Relaxed structures from a DFT study of these cases:
- a Se vacancy with added 2 F near the interface of amorphous HfO2 on monolayer WSe2
- a Se vacancy near the interface of amorphous HfO2 on monolayer WSe2

They can include metastable forms and reference structures, such as a clean host or a free molecule. Learned potentials proposed many of the starting structures, and made any amorphous part.

A periodic cell (F2H8Hf50O104Se31W16, charge +1, net moment 1 μB), relaxed in HSE06+D3(BJ):
211
Lattice="13.1978 0 0 0 11.4296 0 0 0 20.1295" pbc="T T T"
Se 5.277 0.63 1.439
Se 1.961 0.573 1.533
Se 8.622 0.585 1.477
Se 11.912 0.6 1.547
Se 3.633 3.457 1.533
Se 6.917 3.476 1.475
Se 10.272 3.451 1.524
Se 5.255 6.334 1.537
Se 8.603 6.345 1.528
Se 3.594 9.209 1.533
Se 6.983 9.208 1.509
Se 10.268 9.17 1.544
Se 0.35 3.45 1.55
Se 1.99 6.319 1.574
Se 11.911 6.305 1.556
Se 0.343 9.16 1.568
W 5.289 2.501 3.115
W 8.572 2.496 3.129
W 6.937 5.368 3.146
W 5.288 8.29 3.14
W 3.652 11.103 3.126
W 6.932 11.121 3.095
W 2.017 2.475 3.192
W 11.894 2.498 3.201
W 3.632 5.346 3.199
W 0.345 5.355 3.209
W 10.246 5.359 3.175
W 2.005 8.228 3.219
W 8.594 8.248 3.181
W 11.894 8.203 3.208
W 0.342 11.069 3.222
W 10.251 11.083 3.179
F 5.26 0.613 4.217
Se 2.047 0.584 4.846
Se 8.561 0.607 4.782
Se 0.359 3.441 4.844
Se 3.684 3.406 4.833
Se 6.928 3.44 4.771
Se 10.204 3.445 4.817
Se 8.576 6.317 4.805
Se 5.298 6.357 4.772
Se 3.682 9.241 4.83
Se 10.237 9.183 4.846
Se 6.923 9.263 4.796
Se 11.882 0.6 4.86
Se 1.997 6.309 4.855
Se 11.879 6.294 4.86
Se 0.344 9.162 4.87
F 6.289 0.838 6.33
H 5.714 6.749 7.08
O 5.43 3.477 7.263
H 2.711 5.618 7.392
H 8.511 7.006 7.384
H 0.386 0.371 7.546
O 0.168 10.861 7.646
O 3.488 6.111 7.674
O 0.948 2.131 7.767
O 11 2.529 7.837
O 6.094 6.373 7.878
Hf 5.977 1.701 8.041
O 8.413 7.739 7.998
O 2.843 9.411 8.17
O 4.007 0.985 8.283
O 13.101 5.091 8.446
O 8.011 1.389 8.547
Hf 12.7 3.22 8.638
O 1.048 7.712 8.553
Hf 5.011 4.722 8.734
O 11.941 8.667 8.915
O 10.685 6.422 9.04
Hf 2.405 1.931 9.086
O 3.16 3.838 9.142
Hf 3.007 7.562 9.109
Hf 0.654 9.684 9.105
O 6.01 11.216 9.077
Hf 10.013 8.284 9.34
O 4.999 8.557 9.328
Hf 4.062 10.527 9.293
Hf 9.935 2.042 9.367
Hf 6.821 7.531 9.482
O 8.797 3.768 9.628
Hf 12.744 6.723 9.565
O 5.831 3.02 9.72
O 9.893 11.237 9.751
O 2.09 11.425 9.793
O 8.121 9.227 9.856
Hf 7.825 11.264 9.916
O 0.845 2.963 10.242
O 6.493 5.581 10.178
O 4.052 6.063 10.227
O 11.748 1.375 10.321
O 11.332 3.689 10.333
Hf 9.93 5.212 10.61
O 1.613 6.26 10.617
O 2.262 9.061 10.607
O 8.815 7.067 10.748
O 13.065 10.611 10.918
Hf 7.304 3.321 11.02
Hf 2.37 4.394 11.012
O 3.177 2.126 11.117
O 8.4 1.461 11.153
O 13.121 8.058 11.199
O 10.498 9.006 11.242
O 11.58 6.106 11.4
O 4.257 10.782 11.37
Hf 11.173 11.132 11.369
O 6.38 7.887 11.577
O 7.085 10.511 11.721
Hf 12.641 2.673 11.827
Hf 1.705 11.032 11.828
Hf 5.235 6.094 11.884
O 8.871 4.364 12.127
Hf 1.716 7.764 12.12
Hf 8.453 8.771 12.085
O 6.287 1.924 12.309
Hf 4.385 1.308 12.422
O 0.885 4.248 12.41
O 3.776 4.701 12.395
O 6.352 4.472 12.511
O 3.811 7.829 12.473
Hf 5.272 9.39 12.603
O 0.764 1.268 12.668
Hf 11.704 7.675 12.665
O 11.278 1.249 12.787
O 9.382 10.684 12.908
Hf 7.646 0.549 13.133
O 1.367 9.527 13.165
O 2.944 0.201 13.36
O 11.782 3.721 13.367
O 9.751 8.087 13.537
O 0.453 7.092 13.591
O 5.6 11.316 13.619
O 7.14 8.945 13.71
O 11.926 9.543 13.68
O 8.567 2.272 13.825
Hf 7.866 4.251 13.917
O 3.692 2.499 13.989
Hf 0.028 5.058 14.145
O 8.005 6.246 14.105
O 5.244 6.329 14.054
O 11.447 6.219 14.165
Hf 10.537 2.405 14.276
Hf 4.303 4.378 14.419
Hf 1.881 1.567 14.46
O 2.716 5.606 14.621
O 4.796 9.019 14.628
Hf 10.256 10.035 14.783
O 0.688 3.149 14.873
Hf 0.362 9.451 15.043
O 6.258 3.893 15.077
Hf 6.641 7.543 15.071
O 7.695 11.36 15.124
O 9.611 4.277 15.169
Hf 9.762 6.512 15.173
O 10.2 0.66 15.347
Hf 3.501 7.311 15.254
Hf 5.64 10.748 15.543
O 1.24 11.267 15.45
O 2.036 8.593 15.791
O 10.182 8.365 15.962
O 11.945 10.333 16.033
O 11.507 2.599 16.131
O 13.141 5.202 16.183
O 7.955 6.873 16.436
O 5.194 7.11 16.399
O 2.299 2.086 16.49
O 4.244 3.989 16.537
O 6.084 1.151 16.64
O 6.676 9.347 16.573
O 4.031 11.084 16.812
Hf 8.331 0.779 16.931
O 8.145 2.859 16.908
Hf 0.238 3.236 16.923
O 12.875 8.026 16.895
Hf 6.206 3.388 17.056
O 10.186 5.852 17.133
O 2.959 6.618 17.091
Hf 11.407 0.578 17.165
O 9.632 10.607 17.226
Hf 10.1 3.728 17.28
Hf 1.956 0.165 17.41
O 0.097 1.197 17.616
Hf 1.679 8.019 17.844
Hf 10.824 8.909 17.813
Hf 12.377 6.144 17.933
O 9.982 1.694 18.024
O 6.465 5.135 18.043
Hf 3.227 3.116 18.075
O 11.902 4.116 18.196
Hf 4.748 6.476 18.209
Hf 8.18 6.427 18.298
O 1.408 9.967 18.336
Hf 5.102 0.497 18.398
O 1.435 3.758 18.397
O 7.314 0.039 18.527
Hf 7.095 9.416 18.502
O 8.871 8.361 18.63
O 5.237 2.573 18.658
O 11.792 10.535 18.724
O 3.133 1.129 18.798
H 12.748 10.396 18.849
O 0.812 6.628 18.915
O 6.466 7.489 18.913
O 8.997 4.57 18.958
O 11.279 7.42 18.987
O 3.623 8.077 18.958
O 3.625 4.981 19.145
H 4.145 8.907 19.122
H 2.7 5.288 19.174
O 5.284 10.082 19.166
H 8.397 3.969 19.407
